Relaxed crystal structures

Si2Se (Cmcm), relaxed in r2SCAN:
{"group": "Cmcm", "cell": {"a": 3.943, "b": 6.719, "c": 10.081}, "sites": [["Si", "8f", 0, 0.1699, 0.0367], ["Se", "4c", 0, 0.2988, 0.25]]}

Si2Se (Ama2), relaxed in r2SCAN:
{"group": "Ama2", "cell": {"a": 9.777, "b": 6.864, "c": 3.902}, "sites": [["Si", "8c", 0.0369, 0.1652, 0], ["Se", "4b", 0.25, 0.1866, 0.2579]]}
